Relaxed point defects in CdHg2S4Na2 (Pbcn)

Each is one defect in a periodic cell, named by the atoms that it adds and removes. Nearby atoms may have rearranged, and its site needn't be the most stable one. Unless it was free, the lattice is the bulk crystal's, which may come from another functional.

S in place of one Cd atom (Cd7Hg16Na16S33, charge +1, atomic moments summing to 0.6 μB), loosely relaxed in r2SCAN+rVV10:
72
Lattice="9.6735 -6.6428 0 9.6735 6.6428 0 0 0 12.7511" pbc="T T T"
Na 8.228 4.766 0.012
Na 8.515 -1.613 0.124
Na 5.987 1.582 0.087
S 10.578 5.811 1.28
S 10.885 -0.667 1.444
S 13.172 -3.936 1.489
S 6.166 -0.854 1.532
S 13.271 2.718 1.461
S 15.741 -0.804 1.584
S 8.406 2.438 1.66
S 8.901 -4.648 1.752
S 10.016 -5.999 2.659
Hg 11.307 4.101 2.943
Hg 11.121 -2.495 2.978
Hg 3.428 0.9 3.013
Hg 13.108 0.863 2.978
Cd 5.007 -2.457 3.073
Cd 14.537 -2.461 3.138
Cd 9.765 0.801 3.192
Hg 6.503 0.722 3.347
Hg 16.278 0.707 3.405
Hg 8.178 4.04 3.414
S 3.48 -0.883 4.572
S 13.308 -0.783 4.69
S 10.956 2.505 4.726
S 6.161 -3.949 4.79
Hg 8.444 -2.891 4.808
S 5.904 2.588 4.825
S 10.746 -3.899 4.902
S 17.973 -0.776 4.922
S 8.377 -0.399 4.96
Na 11.045 -1.521 6.306
Na 3.636 1.554 6.339
Na 13.276 1.554 6.331
Na 10.813 4.875 6.262
Na 15.646 -1.615 6.428
Na 5.919 -1.457 6.488
Na 8.443 1.869 6.488
Na 8.492 -5.319 6.699
S 13.273 4.02 7.839
S 13.254 -2.628 7.865
S 1.271 0.642 7.859
S 10.858 0.772 7.883
S 8.358 -2.456 7.965
S 15.694 0.846 7.978
S 8.371 4.244 8.047
S 6.07 0.888 8.05
Hg 11.165 -4.061 9.272
Hg 3.308 -0.78 9.362
Hg 12.941 -0.77 9.374
Cd 9.615 -0.779 9.5
Cd 14.498 2.525 9.529
Hg 11.211 2.559 9.452
Cd 4.785 2.514 9.574
Cd 9.699 5.833 9.597
Hg 8.102 -4.112 9.694
Hg 16.012 -0.792 9.722
Hg 8.112 2.556 9.736
Hg 6.367 -0.77 9.782
S 10.874 -2.444 11.039
S 3.57 0.841 11.12
S 13.191 0.9 11.089
S 6.108 -2.684 11.242
S 8.42 0.706 11.24
S 18.067 0.681 11.205
S 10.939 4.221 11.175
S 5.953 4.024 11.26
Na 10.924 -4.909 12.453
Na 3.816 -1.571 12.57
Na 13.245 -1.522 12.637
Na 15.553 1.438 12.689
Na 10.808 1.767 12.668

Na in place of one S atom (Cd8Hg16Na17S31, charge +1), relaxed in r2SCAN+rVV10:
72
Lattice="9.6735 -6.6428 0 9.6735 6.6428 0 0 0 12.7511" pbc="T T T"
Na 8.55 -1.635 0.077
Na 6.161 1.548 0.079
Na 15.663 1.652 0.129
S 13.542 -3.931 1.291
S 8.409 -4.031 1.512
S 1.216 -0.648 1.452
S 13.292 2.713 1.518
S 10.926 -0.776 1.594
S 6.121 -0.835 1.673
S 15.966 -0.691 1.744
S 8.437 2.499 1.729
Cd 18.435 0.324 2.414
Hg 3.352 0.883 2.743
Hg 12.745 0.652 2.776
Hg 11.216 4.115 2.952
Cd 14.547 -2.491 3.116
Cd 4.813 -2.424 3.215
Cd 9.655 0.736 3.181
Hg 8.267 -2.537 3.361
Hg 6.403 0.809 3.397
Hg 11.293 -3.078 3.528
Hg 15.679 0.862 3.605
Hg 8.191 4.054 3.576
S 3.479 -0.614 4.648
S 13.44 -0.779 4.692
S 10.936 2.462 4.696
Na 10.84 -5.744 4.911
S 8.483 -0.731 4.936
S 18.213 -0.54 4.872
S 6.121 2.691 4.883
S 5.954 -3.841 4.991
Na 10.998 -1.561 6.239
Na 13.284 1.614 6.265
Na 6.101 -1.498 6.533
Na 15.714 -1.522 6.5
Na 4.033 1.523 6.465
Na 8.512 1.772 6.462
Na 10.853 4.629 6.454
Na 8.11 -4.885 6.652
S 1.157 0.79 7.69
S 13.314 -2.634 7.847
S 10.894 0.734 7.838
S 13.348 4.093 7.814
S 8.39 -2.447 8.046
S 8.4 4.247 7.991
S 15.653 0.847 8.077
S 6.201 0.933 8.104
Hg 11.208 -4.049 9.256
Hg 12.999 -0.762 9.349
Hg 3.305 -0.769 9.37
Hg 11.217 2.521 9.413
Cd 9.672 -0.761 9.529
Cd 9.691 5.912 9.488
Cd 4.836 2.57 9.638
Cd 14.487 2.582 9.569
Hg 8.14 2.592 9.721
Hg 8.158 -4.045 9.842
Hg 6.385 -0.752 9.806
Hg 16.056 -0.734 9.85
S 10.921 -2.44 11.031
S 10.962 4.25 11.045
S 3.502 0.899 11.067
S 13.203 0.903 11.088
S 8.5 0.757 11.25
S 6.043 -2.603 11.289
S 18.163 0.683 11.266
S 6.053 4.047 11.336
Na 3.635 -1.566 12.625
Na 13.163 -1.534 12.621
Na 10.889 -4.738 12.691
Na 10.881 1.648 12.736
Na 8.579 4.666 12.667

Na in place of one S atom (Cd8Hg16Na17S31, charge +3), loosely relaxed in r2SCAN+rVV10:
72
Lattice="9.6735 -6.6428 0 9.6735 6.6428 0 0 0 12.7511" pbc="T T T"
Na 6.145 1.519 0.042
Na 15.528 1.551 0.001
Na 8.357 -1.611 0.107
S 10.862 -0.461 1.404
S 13.345 -3.885 1.502
S 1.264 -0.644 1.511
S 13.311 2.705 1.531
Hg 11.091 -2.891 1.702
S 6.079 -0.825 1.744
S 15.952 -0.662 1.739
S 8.797 -3.974 1.79
S 8.39 2.505 1.774
Cd 18.401 0.189 2.388
Hg 3.339 0.767 2.83
Hg 12.787 0.708 2.857
Hg 11.206 4.071 2.961
Cd 14.583 -2.433 3.227
Cd 9.611 0.761 3.245
Cd 4.766 -2.447 3.259
Hg 6.388 0.82 3.445
Hg 15.719 0.863 3.626
Hg 8.199 -2.574 3.662
Hg 8.179 4.015 3.653
S 13.316 -0.81 4.694
S 3.482 -0.685 4.748
S 10.949 2.451 4.72
S 18.12 -0.539 4.895
Na 1.135 0.717 4.935
S 6.078 2.681 4.938
S 6.073 -3.819 4.98
S 8.538 -0.665 5.043
Na 10.997 -1.5 6.281
Na 13.29 1.606 6.313
Na 15.683 -1.544 6.532
Na 8.503 1.78 6.534
Na 10.859 4.583 6.522
Na 4.036 1.422 6.559
Na 6.171 -1.524 6.65
Na 8.169 -4.951 6.781
S 1.192 0.792 7.719
S 3.7 -2.54 7.836
S 13.265 -2.654 7.859
S 10.9 0.751 7.91
S 8.377 4.256 8.009
S 8.488 -2.457 8.109
S 15.625 0.828 8.064
S 6.231 0.915 8.146
Hg 11.245 -4.005 9.264
Hg 12.994 -0.71 9.288
Hg 3.366 -0.758 9.396
Hg 11.244 2.589 9.42
Cd 9.659 5.925 9.477
Cd 9.74 -0.768 9.649
Cd 4.865 2.579 9.627
Cd 14.533 2.592 9.57
Hg 8.167 2.578 9.721
Hg 16.035 -0.761 9.831
Hg 8.182 -4.042 9.9
Hg 6.443 -0.75 9.869
S 3.64 0.875 11.118
S 13.199 0.926 11.063
S 10.971 4.324 11.054
S 10.921 -2.527 11.169
S 6.087 -2.627 11.329
S 18.065 0.643 11.296
S 8.522 0.787 11.294
S 6.031 4.041 11.355
Na 10.88 -5.24 12.282
Na 13.32 -1.49 12.469
Na 3.687 -1.599 12.617
Na 10.901 1.88 12.635
Na 8.53 4.611 12.628

Na in place of one S atom (Cd8Hg16Na17S31, charge -1), relaxed in r2SCAN+rVV10:
72
Lattice="9.6735 -6.6428 0 9.6735 6.6428 0 0 0 12.7511" pbc="T T T"
Na 10.869 -5 0.021
Na 6.209 1.476 0.112
Na 3.861 -1.406 0.167
Na 15.555 1.523 0.236
Na 8.316 5.052 0.212
Na 10.967 3.028 0.645
S 3.914 2.479 1.415
S 1.196 -0.805 1.587
S 13.477 2.851 1.621
S 8.28 -4.325 1.669
S 15.725 -0.862 1.717
S 6.325 -0.835 1.67
S 8.427 2.53 1.679
Hg 11.074 -2.332 1.889
Hg 12.241 0.486 2.571
Cd 9.591 -5.879 3.229
Cd 14.362 -2.549 3.228
Hg 3.154 0.983 3.17
Hg 8.409 -2.582 3.341
Cd 5.095 -2.444 3.262
Cd 9.697 0.989 3.312
Hg 11.504 4.191 3.344
Hg 6.361 0.819 3.387
Hg 8.15 4.181 3.415
Hg 15.661 0.772 3.516
S 10.995 -4.194 4.555
S 13.493 -0.718 4.713
S 3.641 -0.829 4.767
S 8.639 -0.724 4.859
S 6.025 2.602 4.936
S 6.173 -3.965 4.996
S 18.095 -0.689 4.992
S 10.865 2.57 5.027
Na 11.17 -1.721 5.825
Na 13.339 1.656 6.123
Na 8.727 -4.784 6.279
Na 3.513 1.579 6.296
Na 15.67 -1.544 6.411
Na 10.792 4.947 6.396
Na 5.975 -1.578 6.472
Na 8.448 1.75 6.467
S 13.293 -2.736 7.938
S 10.94 0.535 7.898
S 1.175 0.66 7.908
S 13.271 3.943 7.917
S 8.319 -2.558 7.974
S 6.16 0.784 8.067
S 15.717 0.789 8.101
S 8.354 4.093 8.085
Hg 11.18 2.435 9.349
Hg 11.213 -4.138 9.41
Hg 12.949 -0.852 9.401
Cd 9.616 -0.974 9.457
Hg 3.257 -0.879 9.458
Hg 8.06 -4.257 9.642
Cd 4.856 2.396 9.59
Cd 14.403 2.398 9.619
Cd 9.596 5.804 9.56
Hg 6.329 -0.924 9.743
Hg 16.024 -0.917 9.76
Hg 8.178 2.414 9.818
S 10.949 4.166 11
S 3.538 0.82 11.133
S 10.847 -2.527 11.181
S 13.203 0.714 11.233
S 5.922 -2.723 11.277
S 8.482 0.5 11.28
S 18.097 0.654 11.272
S 6.158 3.86 11.271
Na 10.867 -0.021 12.542
Na 8.237 -2.203 12.695
Na 13.676 -1.803 12.69

Na in place of one S atom (Cd8Hg16Na17S31, charge -3), relaxed in r2SCAN+rVV10:
72
Lattice="9.6735 -6.6428 0 9.6735 6.6428 0 0 0 12.7511" pbc="T T T"
Na 15.821 1.545 0.123
Na 8.434 4.991 0.11
Na 3.612 -1.315 0.19
Na 6.031 1.626 0.196
Na 10.845 -4.747 0.282
Na 8.53 -1.774 0.544
S 13.381 -4.095 1.34
S 10.905 -0.37 1.262
S 1.109 -0.756 1.39
S 13.384 2.684 1.374
S 6.084 -0.805 1.482
S 8.345 2.608 1.472
S 8.381 -4.242 1.646
S 15.741 -0.866 1.601
Hg 12.821 0.679 2.737
Cd 9.367 0.793 2.888
Hg 11.258 4.069 2.867
Cd 5.095 -2.558 3.046
Cd 14.29 -2.54 3.066
Cd 9.527 -5.822 3.21
Hg 11.279 -2.549 3.225
Hg 16.009 0.855 3.26
Hg 8.018 4.089 3.337
Hg 5.956 0.658 3.434
Hg 2.519 1.184 3.704
Hg 8.789 -3.177 4.574
S 10.902 2.432 4.61
S 13.489 -0.65 4.716
S 3.979 -0.971 4.751
S 8.196 -0.386 4.752
S 5.954 2.72 4.799
S 15.604 2.554 4.898
S 8.522 5.837 4.932
Na 10.834 -0.439 5.369
Na 11.144 4.955 6.014
Na 13.308 1.71 6.138
Na 11.128 -3.629 6.186
Na 8.386 1.887 6.248
Na 6.215 -1.68 6.358
Na 15.664 -1.587 6.35
Na 4.158 1.194 6.379
Na 8.154 -5.217 6.563
S 13.325 -2.809 7.779
S 1.227 0.692 7.756
S 10.908 0.589 7.867
S 13.358 3.932 7.88
S 8.467 -2.557 7.997
S 15.634 0.748 8.007
S 8.378 4.116 7.964
S 6.232 0.783 8.087
Hg 12.949 -0.908 9.243
Hg 11.232 2.491 9.294
Hg 3.371 -0.913 9.432
Cd 9.673 5.771 9.411
Hg 11.219 -4.302 9.521
Cd 9.682 -0.908 9.564
Cd 4.874 2.433 9.55
Cd 14.474 2.407 9.611
Hg 8.161 2.478 9.718
Hg 8.111 -4.119 9.79
Hg 6.454 -0.859 9.837
Hg 16.033 -0.853 9.752
S 13.191 0.715 11.028
S 10.976 4.192 10.978
S 10.907 -2.547 11.123
S 18.134 0.565 11.143
S 3.538 0.825 11.059
S 8.476 0.629 11.223
S 6.044 3.934 11.233
S 6.057 -2.751 11.262
Na 10.885 1.91 12.617
Na 13.238 -1.702 12.694

Na in place of one S atom (Cd8Hg16Na17S31, charge +2, atomic moments summing to 0.6 μB), relaxed in r2SCAN+rVV10:
72
Lattice="9.6735 -6.6428 0 9.6735 6.6428 0 0 0 12.7511" pbc="T T T"
Na 8.493 -1.664 0.056
Na 6.106 1.542 0.058
Na 15.674 1.65 0.087
S 13.382 -3.883 1.412
S 1.254 -0.674 1.447
S 10.879 -0.673 1.504
S 13.316 2.703 1.519
S 8.497 -4.048 1.575
S 6.084 -0.824 1.692
S 15.961 -0.68 1.743
S 8.404 2.504 1.744
Cd 18.462 0.258 2.398
Hg 12.795 0.716 2.839
Hg 3.367 0.811 2.765
Hg 11.346 -2.755 3.008
Hg 11.235 4.099 2.957
Cd 14.674 -2.488 3.147
Cd 4.818 -2.436 3.243
Cd 9.636 0.765 3.201
Hg 8.298 -2.565 3.423
Hg 6.406 0.809 3.415
Hg 15.745 0.906 3.559
Hg 8.233 4.035 3.612
S 13.268 -0.891 4.629
S 3.466 -0.65 4.684
S 10.948 2.456 4.703
Na 10.836 -5.736 4.89
S 8.492 -0.731 4.946
S 18.216 -0.542 4.874
S 6.128 2.671 4.92
S 5.952 -3.873 5.012
Na 10.942 -1.57 6.277
Na 13.278 1.569 6.292
Na 15.693 -1.551 6.53
Na 4.038 1.46 6.521
Na 8.518 1.764 6.504
Na 10.853 4.634 6.471
Na 6.117 -1.509 6.574
Na 8.108 -4.932 6.713
S 10.837 -5.836 7.678
S 13.302 -2.64 7.84
S 10.889 0.732 7.846
S 13.352 4.1 7.824
S 8.388 4.253 8.004
S 8.404 -2.451 8.062
S 15.629 0.821 8.082
S 6.216 0.931 8.127
Hg 11.209 -4.037 9.251
Hg 12.992 -0.748 9.327
Hg 3.326 -0.767 9.391
Hg 11.224 2.541 9.392
Cd 9.688 5.925 9.476
Cd 9.682 -0.753 9.565
Cd 4.838 2.577 9.633
Cd 14.495 2.582 9.57
Hg 8.148 2.591 9.727
Hg 6.404 -0.749 9.83
Hg 8.164 -4.045 9.857
Hg 16.041 -0.744 9.868
S 10.968 4.265 11.031
S 10.915 -2.457 11.051
S 3.522 0.907 11.086
S 13.195 0.908 11.078
S 6.048 -2.607 11.301
S 18.144 0.673 11.273
S 8.5 0.772 11.275
S 6.027 4.043 11.363
Na 13.202 -1.518 12.549
Na 10.865 -4.83 12.599
Na 3.642 -1.577 12.607
Na 8.57 4.64 12.629
Na 10.89 1.761 12.678

Na in place of one S atom (Cd8Hg16Na17S31, charge -2, atomic moments summing to 0.6 μB), relaxed in r2SCAN+rVV10:
72
Lattice="9.6735 -6.6428 0 9.6735 6.6428 0 0 0 12.7511" pbc="T T T"
Na 8.449 4.902 0.016
Na 10.779 -4.782 0.149
Na 3.65 -1.444 0.099
Na 15.844 1.544 0.1
Na 5.805 1.697 0.298
Na 8.496 -1.722 0.428
S 10.81 5.819 1.285
S 13.143 -3.9 1.434
S 10.886 -0.483 1.448
S 8.271 2.568 1.446
S 13.415 2.65 1.399
S 6.039 -0.771 1.489
S 15.765 -0.847 1.6
S 8.391 -4.171 1.678
Hg 12.841 0.72 2.809
Hg 11.236 4.061 2.841
Cd 9.287 0.806 2.901
Cd 9.474 -5.988 2.966
Cd 5.086 -2.542 3.054
Cd 14.367 -2.496 3.097
Hg 11.313 -2.738 3.188
Hg 16.014 0.863 3.259
Hg 8.013 4.05 3.319
Hg 5.877 0.654 3.467
Hg 2.348 1.013 3.924
Hg 8.785 -2.995 4.362
S 10.906 2.444 4.593
S 13.427 -0.697 4.738
S 3.983 -1.006 4.802
S 8.126 -0.347 4.789
S 5.934 2.716 4.819
S 6.106 -4.043 4.885
S 8.542 5.838 4.862
Na 10.79 -0.397 5.301
Na 13.405 1.709 6.145
Na 11.115 4.904 6.071
Na 8.375 1.911 6.284
Na 11.005 -3.453 6.375
Na 6.191 -1.653 6.441
Na 15.669 -1.589 6.368
Na 8.204 -5.237 6.502
Na 4.109 1.208 6.453
S 13.359 -2.791 7.807
S 10.972 0.585 7.821
S 1.28 0.701 7.76
S 8.528 -2.59 7.891
S 13.391 3.944 7.903
S 15.695 0.762 8.015
S 8.415 4.143 7.965
S 6.245 0.791 8.111
Hg 12.96 -0.902 9.279
Hg 11.245 2.477 9.271
Cd 9.714 5.782 9.43
Hg 11.259 -4.299 9.538
Hg 3.387 -0.915 9.469
Cd 9.695 -0.912 9.478
Cd 4.892 2.439 9.575
Cd 14.506 2.414 9.614
Hg 8.149 -4.129 9.71
Hg 8.189 2.495 9.722
Hg 16.043 -0.859 9.751
Hg 6.473 -0.833 9.87
S 13.225 0.736 11.048
S 10.993 4.15 10.979
S 10.909 -2.512 11.097
S 18.181 0.603 11.146
S 3.542 0.839 11.096
S 8.534 0.61 11.186
S 6.095 3.933 11.245
S 6.125 -2.753 11.258
Na 10.894 1.773 12.626
Na 13.214 -1.588 12.706

Na in place of one Hg atom (Cd8Hg15Na17S32, charge -1), relaxed in r2SCAN+rVV10:
72
Lattice="9.6735 -6.6428 0 9.6735 6.6428 0 0 0 12.7511" pbc="T T T"
Na 8.546 -1.703 0.141
Na 5.983 1.546 0.118
Na 15.731 1.615 0.116
Na 8.468 4.888 0.127
S 10.886 -0.497 1.358
S 13.328 -3.982 1.491
S 1.178 -0.679 1.491
S 13.344 2.68 1.498
S 6.148 -0.867 1.648
S 15.765 -0.804 1.628
S 8.512 -4.136 1.658
S 8.329 2.491 1.651
Hg 12.853 0.67 2.819
Na 11.369 -2.579 2.878
Hg 11.24 4.113 2.981
Cd 9.657 0.801 3.127
Hg 3.178 0.942 3.141
Cd 4.875 -2.483 3.198
Cd 14.566 -2.507 3.178
Cd 9.67 -5.835 3.251
Hg 8.306 -2.546 3.435
Hg 6.326 0.778 3.379
Hg 15.98 0.821 3.381
Hg 8.14 4.117 3.391
S 3.563 -0.855 4.729
S 13.194 -0.904 4.654
S 10.916 2.467 4.71
S 10.89 -4.294 4.83
S 6.09 -3.977 4.901
S 8.516 -0.673 4.911
S 18.053 -0.703 4.913
S 6.019 2.606 4.917
Na 10.891 -1.853 6.224
Na 13.303 1.544 6.175
Na 10.85 4.907 6.247
Na 3.549 1.545 6.315
Na 15.652 -1.555 6.435
Na 8.493 1.779 6.427
Na 8.599 -4.915 6.457
Na 6.019 -1.538 6.45
S 10.887 0.666 7.849
S 13.291 -2.662 7.876
S 13.296 3.976 7.857
S 8.407 -2.487 8.017
S 1.238 0.602 7.964
S 6.087 0.848 8.022
S 15.811 0.841 8.014
S 8.39 4.181 8.017
Hg 11.208 -4.133 9.405
Hg 3.298 -0.825 9.387
Hg 12.968 -0.804 9.375
Hg 11.221 2.515 9.367
Cd 9.666 -0.826 9.546
Cd 14.537 2.499 9.539
Cd 4.838 2.497 9.583
Cd 9.644 5.785 9.625
Hg 8.13 2.519 9.723
Hg 8.139 -4.122 9.763
Hg 6.368 -0.801 9.76
Hg 16.034 -0.81 9.752
S 10.948 -2.453 11.103
S 3.582 0.836 11.123
S 13.249 0.877 11.077
S 10.948 4.154 11.117
S 8.415 0.674 11.23
S 6.061 -2.655 11.264
S 18.121 0.682 11.294
S 6.034 4.003 11.281
Na 10.893 -4.887 12.689
Na 3.65 -1.545 12.719
Na 13.273 -1.497 12.695
Na 10.837 1.789 12.665

Hg in place of one S atom (Cd8Hg17Na16S31, charge +2), relaxed in r2SCAN+rVV10:
72
Lattice="9.6735 -6.6428 0 9.6735 6.6428 0 0 0 12.7511" pbc="T T T"
Na 15.653 1.543 0.049
Na 8.494 -1.714 0.061
Na 6.102 1.542 0.071
S 1.305 -0.724 1.411
S 13.184 -3.953 1.546
S 13.295 2.621 1.499
S 8.403 -4.131 1.599
S 10.825 -0.823 1.614
S 6.071 -0.854 1.666
S 15.873 -0.823 1.681
S 8.413 2.494 1.71
Cd 9.323 -6.094 2.785
Hg 3.286 0.744 2.937
Hg 12.845 0.708 2.922
Hg 11.221 4.046 2.934
Hg 11.334 -2.714 3.19
Cd 4.793 -2.487 3.213
Cd 14.618 -2.51 3.153
Cd 9.627 0.779 3.204
Hg 8.19 -2.532 3.365
Hg 6.373 0.808 3.374
Hg 15.884 0.852 3.386
Hg 8.196 4.121 3.496
S 13.15 -0.967 4.663
S 10.947 2.435 4.706
S 3.524 -0.788 4.754
S 5.951 -3.993 4.92
S 8.418 -0.722 4.916
S 18.308 -0.575 4.902
S 6.134 2.667 4.888
Hg 10.897 -4.534 5.232
Na 10.821 -1.493 6.319
Na 13.268 1.539 6.277
Na 10.914 4.808 6.285
Na 6.094 -1.575 6.52
Na 15.668 -1.587 6.515
Na 4.101 1.385 6.469
Na 8.55 1.808 6.458
Na 8.04 -4.958 6.622
S 10.854 -5.789 7.57
S 13.287 -2.659 7.82
S 13.344 4.07 7.832
S 10.894 0.735 7.867
S 8.417 -2.455 8.004
S 8.413 4.243 7.968
S 15.616 0.802 8.069
S 6.249 0.908 8.111
Hg 11.23 -4.026 9.219
Hg 12.975 -0.775 9.328
Hg 3.343 -0.803 9.401
Hg 11.216 2.563 9.381
Cd 9.666 5.874 9.461
Cd 9.673 -0.768 9.563
Cd 14.476 2.547 9.581
Cd 4.857 2.556 9.589
Hg 8.155 2.592 9.721
Hg 8.172 -4.051 9.79
Hg 6.419 -0.776 9.812
Hg 16.024 -0.773 9.843
S 10.914 -2.474 11.046
S 3.499 0.917 11.048
S 10.981 4.276 11.03
S 13.195 0.866 11.096
S 18.17 0.677 11.208
S 6.065 -2.639 11.281
S 8.499 0.754 11.27
S 6.053 4.006 11.331
Na 10.849 -4.848 12.578
Na 3.696 -1.562 12.639
Na 13.249 -1.557 12.619
Na 10.878 1.752 12.677
Na 8.538 4.77 12.744

Hg in place of one S atom (Cd8Hg17Na16S31, charge -2), loosely relaxed in r2SCAN+rVV10:
72
Lattice="9.6735 -6.6428 0 9.6735 6.6428 0 0 0 12.7511" pbc="T T T"
Na 8.138 -2.008 0.011
Na 6.097 1.475 0.03
Na 15.618 1.508 0.064
Na 8.436 4.917 0.08
Hg 10.783 -0.62 1.201
S 3.866 2.508 1.418
S 1.159 -0.653 1.478
S 13.34 2.714 1.469
S 8.333 2.527 1.624
S 8.267 -4.258 1.712
S 6.169 -0.858 1.681
S 15.686 -0.846 1.654
Hg 12.714 0.813 2.912
Hg 11.221 -2.708 2.96
Hg 11.194 4.205 3.048
Hg 3.282 0.838 3.053
Cd 9.679 -5.794 3.238
Cd 4.888 -2.505 3.2
Cd 14.35 -2.486 3.2
Cd 9.71 0.943 3.167
Hg 8.236 -2.485 3.348
Hg 8.025 4.175 3.329
Hg 6.37 0.833 3.377
Hg 15.927 0.832 3.374
S 3.573 -0.892 4.718
S 13.242 -0.745 4.719
S 10.936 2.54 4.776
S 10.946 -4.432 4.946
S 6.069 -3.981 4.931
S 18.059 -0.68 4.869
S 8.545 -0.635 4.861
S 5.97 2.652 4.893
Na 10.968 -1.865 6.205
Na 13.357 1.621 6.258
Na 10.805 4.868 6.281
Na 15.84 -1.485 6.381
Na 3.563 1.47 6.383
Na 8.631 -4.905 6.515
Na 6.009 -1.592 6.492
Na 8.415 1.72 6.467
S 13.613 -2.538 7.661
S 1.231 0.399 7.813
S 10.874 0.609 7.924
S 13.316 3.929 7.895
S 6.056 0.801 8.009
S 15.894 0.866 8.021
S 8.398 4.106 8.016
S 8.412 -2.4 8.107
Hg 13.036 -0.817 9.237
Hg 3.162 -0.664 9.238
Hg 11.235 2.54 9.346
Hg 11.342 -3.807 9.41
Cd 4.755 2.51 9.51
Cd 14.547 2.452 9.553
Cd 9.655 5.817 9.562
Hg 8.313 -4.145 9.743
Hg 16.107 -0.835 9.707
Hg 8.113 2.436 9.706
Cd 9.809 -0.903 9.752
Hg 6.292 -0.831 9.783
S 3.735 0.785 11.134
S 13.245 0.773 11.056
S 10.927 4.185 11.093
S 6.083 3.967 11.216
S 5.952 -2.694 11.287
S 8.389 0.659 11.279
S 18.158 0.688 11.304
S 10.78 -2.01 11.865
Na 11.025 -4.765 12.564
Na 13.537 -1.705 12.562
Na 3.615 -1.564 12.632
Na 10.809 1.998 12.656

Hg in place of one S atom (Cd8Hg17Na16S31, charge -4), loosely relaxed in r2SCAN+rVV10:
72
Lattice="9.6735 -6.6428 0 9.6735 6.6428 0 0 0 12.7511" pbc="T T T"
Na 10.981 2.017 0.024
Na 6.189 1.504 0.074
Na 8.492 4.959 0.119
Na 15.527 1.563 0.233
Hg 10.302 -0.655 1.056
S 3.961 2.479 1.454
S 13.337 2.978 1.491
S 1.167 -0.594 1.583
S 8.269 -4.243 1.714
S 6.212 -0.806 1.703
S 15.856 -0.817 1.705
S 8.377 2.633 1.668
Hg 12.806 0.218 2.105
Hg 11.314 -2.629 2.816
Hg 11.331 4.027 2.926
Hg 3.258 0.831 3.086
Cd 9.692 0.846 3.15
Cd 14.414 -2.475 3.228
Cd 4.955 -2.449 3.243
Cd 9.635 -5.737 3.308
Hg 8.307 -2.463 3.339
Hg 6.432 0.887 3.378
Hg 8.127 4.287 3.365
Hg 15.722 0.767 3.573
S 10.847 2.466 4.745
S 3.598 -0.873 4.78
S 13.585 -0.68 4.811
S 6.018 2.64 4.948
S 10.978 -4.346 4.955
S 6.1 -3.913 4.993
S 8.552 -0.7 4.972
S 18.065 -0.617 4.973
Na 11.203 -1.719 6.02
Na 13.272 1.726 6.047
Na 10.792 4.815 6.148
Na 15.787 -1.479 6.406
Na 3.558 1.49 6.38
Na 8.429 1.735 6.4
Na 8.677 -4.809 6.512
Na 5.999 -1.534 6.458
S 1.234 0.285 7.743
S 13.62 -2.556 7.776
S 10.847 0.596 7.939
S 13.288 3.904 7.909
S 6.006 0.814 8.034
S 8.355 4.095 8.011
S 8.311 -2.399 8.137
S 15.943 0.848 8.077
Hg 3.136 -0.664 9.245
Hg 11.262 -3.873 9.286
Hg 13.003 -0.815 9.305
Hg 11.22 2.527 9.363
Cd 14.532 2.419 9.529
Cd 9.634 5.799 9.538
Cd 4.728 2.498 9.599
Cd 9.76 -0.928 9.724
Hg 8.08 2.409 9.674
Hg 8.27 -4.162 9.768
Hg 16.088 -0.851 9.763
Hg 6.275 -0.848 9.775
S 13.224 0.805 11.084
S 10.894 4.174 11.107
S 3.679 0.784 11.162
S 5.891 -2.705 11.275
S 8.366 0.66 11.26
S 18.183 0.66 11.312
S 6.042 3.978 11.289
S 10.744 -2.104 11.758
Na 10.966 -4.814 12.582
Na 8.055 -2.084 12.731
Na 13.434 -1.725 12.655
Na 3.634 -1.49 12.671

Hg in place of one S atom (Cd8Hg17Na16S31, charge +1, atomic moments summing to 0.6 μB), relaxed in r2SCAN+rVV10:
72
Lattice="9.6735 -6.6428 0 9.6735 6.6428 0 0 0 12.7511" pbc="T T T"
Na 8.499 4.788 0.009
Na 8.538 -1.69 0.079
Na 15.662 1.546 0.072
Na 6.051 1.56 0.084
S 1.257 -0.721 1.406
S 13.282 -3.988 1.475
S 10.899 -0.604 1.456
S 13.319 2.674 1.494
S 8.412 -4.131 1.601
S 6.121 -0.855 1.656
S 15.829 -0.818 1.691
S 8.375 2.488 1.676
Cd 9.287 -6.11 2.823
Hg 12.852 0.732 2.894
Hg 3.286 0.776 2.927
Hg 11.21 4.07 2.939
Hg 11.3 -2.574 3.131
Cd 4.847 -2.482 3.204
Cd 14.53 -2.505 3.172
Cd 9.642 0.797 3.165
Hg 8.246 -2.53 3.378
Hg 6.37 0.798 3.38
Hg 15.872 0.835 3.426
Hg 8.129 4.083 3.464
S 3.53 -0.802 4.721
S 13.268 -0.841 4.714
S 10.93 2.459 4.705
S 6.028 -3.963 4.928
S 8.457 -0.69 4.906
S 18.19 -0.655 4.908
S 6.062 2.645 4.897
Hg 10.838 -4.745 5.024
Na 10.892 -1.57 6.256
Na 13.295 1.584 6.259
Na 10.884 4.835 6.288
Na 6.104 -1.566 6.514
Na 15.653 -1.567 6.498
Na 3.996 1.382 6.479
Na 8.533 1.811 6.452
Na 8.15 -4.983 6.638
S 13.281 -2.672 7.834
S 1.212 0.749 7.768
S 10.894 0.711 7.849
S 13.336 4.057 7.836
S 8.431 -2.475 8.012
S 8.395 4.235 8
S 15.659 0.82 8.065
S 6.204 0.889 8.09
Hg 11.218 -4.064 9.316
Hg 12.986 -0.787 9.331
Hg 3.319 -0.801 9.401
Hg 11.214 2.55 9.364
Cd 9.689 5.862 9.521
Cd 9.677 -0.782 9.551
Cd 4.849 2.542 9.597
Cd 14.486 2.548 9.574
Hg 8.147 2.577 9.728
Hg 8.157 -4.067 9.803
Hg 6.403 -0.783 9.807
Hg 16.041 -0.777 9.83
S 10.921 -2.45 11.08
S 3.546 0.885 11.091
S 13.212 0.869 11.079
S 10.97 4.221 11.063
S 6.075 -2.647 11.284
S 8.473 0.73 11.251
S 18.141 0.675 11.253
S 6.035 4.011 11.324
Na 10.87 -4.824 12.639
Na 3.695 -1.57 12.642
Na 13.254 -1.534 12.639
Na 10.873 1.767 12.65
